Relaxed point defects in Cu2ZnSnTe2Se2 (C2)

Each is one defect in a periodic cell, named by the atoms that it adds and removes. Nearby atoms may have rearranged, and its site needn't be the most stable one. Unless it was free, the lattice is the bulk crystal's, which may come from another functional.

One interstitial Cu atom (Cu13Se12Sn6Te12Zn6, charge -1), loosely relaxed in r2SCAN+rVV10:
49
Lattice="-3.9505 8.8227 -5.2636 3.9505 8.8227 5.2636 5.2267 0 -10.509" pbc="T T T"
Se 1.997 7.225 -13.931
Se 3.819 9.75 -12.158
Cu 2.723 5.979 -12.012
Cu 2.543 11.754 -11.941
Te 0.574 10.393 -11.008
Te 3.191 7.426 -9.955
Te 3.126 13.271 -9.984
Cu 1.277 8.886 -9.073
Se -0.509 7.371 -8.559
Se 6.115 4.387 -8.54
Se 6.035 10.294 -8.531
Sn 3.942 5.744 -7.892
Sn 3.924 11.661 -7.886
Sn 3.965 17.573 -7.922
Se 1.848 4.356 -7.155
Se 1.863 10.257 -7.196
Cu -0.047 5.792 -6.804
Cu 6.649 8.888 -6.669
Cu 0.142 11.85 -6.653
Te 4.738 7.427 -5.809
Te -1.792 10.409 -5.76
Te 4.768 13.363 -5.834
Zn 2.705 14.953 -5.303
Zn 2.513 3.095 -5.16
Zn 2.681 8.967 -5.232
Te 0.541 7.399 -4.789
Te 7.168 10.443 -4.72
Te 0.717 13.387 -4.697
Cu 5.2 5.916 -3.806
Cu -1.383 8.776 -3.817
Cu 5.231 11.866 -3.801
Se 3.404 4.396 -3.267
Se 3.474 10.297 -3.335
Cu 2.955 12.878 -3.283
Sn 0.805 11.093 -2.726
Sn 1.331 5.826 -2.635
Sn 1.338 17.581 -2.6
Se -0.733 4.413 -1.965
Se 5.841 7.354 -1.988
Cu 4.09 8.919 -1.475
Te 1.964 13.125 -0.732
Te 2.165 7.469 -0.553
Zn 0.005 14.748 -0.111
Zn 0.082 3.138 0.004
Zn 0.09 8.929 0.065
Te 4.416 10.379 0.591
Cu 2.677 5.929 1.445
Cu 2.541 11.884 1.431
Se 3.194 7.355 3.301

One interstitial Cu atom (Cu13Se12Sn6Te12Zn6, atomic moments summing to 0.7 μB), relaxed in r2SCAN+rVV10:
49
Lattice="-3.9505 8.8227 -5.2636 3.9505 8.8227 5.2636 5.2267 0 -10.509" pbc="T T T"
Se 1.997 7.232 -13.871
Cu 2.734 5.955 -11.981
Cu 2.562 11.786 -11.951
Te 0.657 10.359 -11.04
Zn 5.214 8.894 -10.461
Te 3.127 13.278 -9.972
Te 3.141 7.383 -9.917
Cu 1.272 8.885 -9.058
Se 6.073 4.384 -8.561
Se -0.54 7.375 -8.581
Se 6.011 10.274 -8.566
Sn 3.973 5.748 -7.866
Sn 3.913 11.639 -7.885
Sn 3.924 17.535 -7.901
Se 1.895 4.353 -7.16
Se 1.847 10.25 -7.185
Cu 0.03 5.841 -6.823
Cu 6.621 8.887 -6.701
Cu 0.11 11.826 -6.654
Te 4.732 7.423 -5.8
Te -1.822 10.386 -5.77
Te 4.733 13.351 -5.827
Zn 2.64 14.94 -5.303
Zn 2.568 3.047 -5.168
Zn 2.649 8.931 -5.246
Te 0.527 7.393 -4.771
Te 7.139 10.4 -4.717
Te 0.629 13.318 -4.647
Cu 5.178 5.898 -3.808
Cu -1.43 8.753 -3.834
Cu 5.24 11.849 -3.798
Cu 3.091 13.098 -3.458
Se 3.399 4.369 -3.265
Se 3.489 10.255 -3.346
Sn 1.312 5.785 -2.64
Sn 1.083 11.299 -2.575
Sn 1.307 17.57 -2.599
Se -0.756 4.378 -1.957
Se 5.78 7.32 -1.976
Se -1.147 9.99 -1.821
Cu 4.031 8.882 -1.465
Te 2.106 7.445 -0.561
Te 2.051 13.242 -0.646
Zn -0.009 14.777 -0.066
Zn 0.046 3.095 -0.001
Te 4.43 10.366 0.567
Cu 2.626 5.945 1.447
Cu 2.546 11.844 1.437
Se 3.177 7.342 3.314

One interstitial Cu atom (Cu33Se32Sn16Te32Zn16, charge +1), relaxed in r2SCAN+rVV10:
129
Lattice="15.741 0 -5.2363 5.2267 11.7637 -10.509 -5.2267 11.7637 10.509" pbc="T T T"
Sn 19.664 11.651 -13.135
Se 17.6 10.236 -12.432
Cu 15.808 11.744 -11.941
Te 13.871 10.342 -11.041
Zn 11.785 11.857 -10.496
Zn 18.332 14.855 -10.517
Te 9.685 10.371 -9.955
Te 16.261 13.318 -9.971
Te 16.274 7.445 -9.942
Cu 14.352 8.845 -9.028
Cu 7.782 11.79 -9.037
Cu 14.371 14.674 -8.959
Se 6.005 10.241 -8.552
Se 12.576 7.293 -8.543
Se 12.552 13.174 -8.548
Sn 10.494 8.705 -7.892
Sn 17.037 11.667 -7.874
Sn 10.49 14.603 -7.878
Sn 17.042 17.534 -7.904
Se 14.99 4.388 -7.189
Se 8.385 7.331 -7.213
Se 14.959 10.268 -7.184
Se 8.395 13.221 -7.201
Se 14.96 16.153 -7.177
Cu 13.194 5.896 -6.7
Cu 6.598 8.845 -6.698
Cu 13.182 11.797 -6.685
Cu 6.608 14.737 -6.698
Cu 13.177 17.669 -6.662
Te 11.284 4.459 -5.791
Te 11.246 10.376 -5.802
Te 4.673 13.322 -5.814
Te 11.259 16.239 -5.776
Te 4.731 7.382 -5.749
Zn 9.224 6.012 -5.328
Zn 2.641 8.925 -5.254
Zn 9.185 11.933 -5.255
Zn 9.182 17.781 -5.243
Te 13.653 1.557 -4.701
Te 7.141 4.435 -4.694
Te 13.658 7.439 -4.708
Te 7.057 10.441 -4.747
Te 13.65 13.337 -4.696
Te 7.082 16.275 -4.708
Te 13.661 19.206 -4.677
Cu 11.744 2.961 -3.771
Cu 11.845 8.942 -3.792
Cu 5.148 11.834 -3.801
Cu 11.739 14.739 -3.766
Cu 5.158 17.671 -3.793
Cu 11.733 20.603 -3.776
Cu 5.317 5.922 -3.701
Se 9.954 7.376 -3.368
Se 10.009 1.366 -3.298
Se 3.452 4.385 -3.287
Se 3.38 10.273 -3.318
Se 9.957 13.193 -3.281
Se 3.381 16.121 -3.312
Se 9.962 19.056 -3.278
Sn 1.342 5.768 -2.651
Sn 7.874 2.67 -2.639
Sn 14.412 5.768 -2.619
Cu 7.872 6.016 -2.599
Sn 7.877 8.857 -2.64
Sn 7.876 14.611 -2.635
Sn 7.877 20.465 -2.635
Se 5.737 1.391 -1.928
Se 12.295 4.41 -1.935
Se 5.789 7.408 -1.866
Se 12.366 10.301 -1.907
Se 5.788 13.221 -1.943
Se 12.363 16.148 -1.915
Se 5.784 19.085 -1.945
Cu 10.412 5.911 -1.527
Cu 3.993 14.736 -1.455
Cu 3.989 2.955 -1.443
Cu 3.887 8.928 -1.428
Cu 10.581 11.826 -1.418
Cu 10.574 17.667 -1.421
Cu 3.999 20.599 -1.439
Te 2.07 19.171 -0.564
Te 2.08 1.523 -0.538
Te 8.594 4.391 -0.546
Te 2.069 7.407 -0.528
Te 8.672 10.398 -0.496
Te 2.084 13.305 -0.541
Te 8.649 16.241 -0.53
Zn 0.007 3.075 -0.007
Zn 13.111 8.924 0.006
Zn 0.004 8.971 -0.004
Zn 6.572 11.929 0.004
Zn 0.007 14.836 -0.003
Zn 6.571 17.78 -0.004
Zn 0.006 20.718 -0.008
Zn 6.533 6.012 0.073
Te 10.997 7.407 0.507
Te 4.469 16.275 0.537
Te 4.449 4.498 0.551
Te 4.484 10.406 0.561
Te 11.06 13.354 0.572
Cu 2.552 17.677 1.446
Cu 2.536 5.904 1.483
Cu 9.133 8.845 1.479
Cu 2.549 11.8 1.469
Cu 9.124 14.738 1.478
Se 0.756 4.361 1.961
Se 7.359 7.298 1.987
Se 0.785 10.241 1.962
Se 7.352 13.19 1.974
Se 0.785 16.129 1.956
Sn 5.259 8.704 2.616
Sn -1.283 11.67 2.606
Sn 5.264 14.6 2.603
Sn -1.292 17.537 2.634
Se 3.171 7.322 3.319
Se 9.74 10.267 3.322
Se 3.193 13.199 3.324
Cu 1.361 14.668 3.741
Cu 1.381 8.841 3.813
Cu 7.951 11.783 3.819
Te -0.541 7.412 4.707
Te 6.049 10.333 4.715
Te -0.532 13.29 4.735
Zn 3.973 11.856 5.246
Zn -2.578 14.86 5.271
Te 1.865 10.377 5.805
Cu -0.078 11.746 6.718
Se -1.855 10.207 7.207
Sn -3.91 11.651 7.862
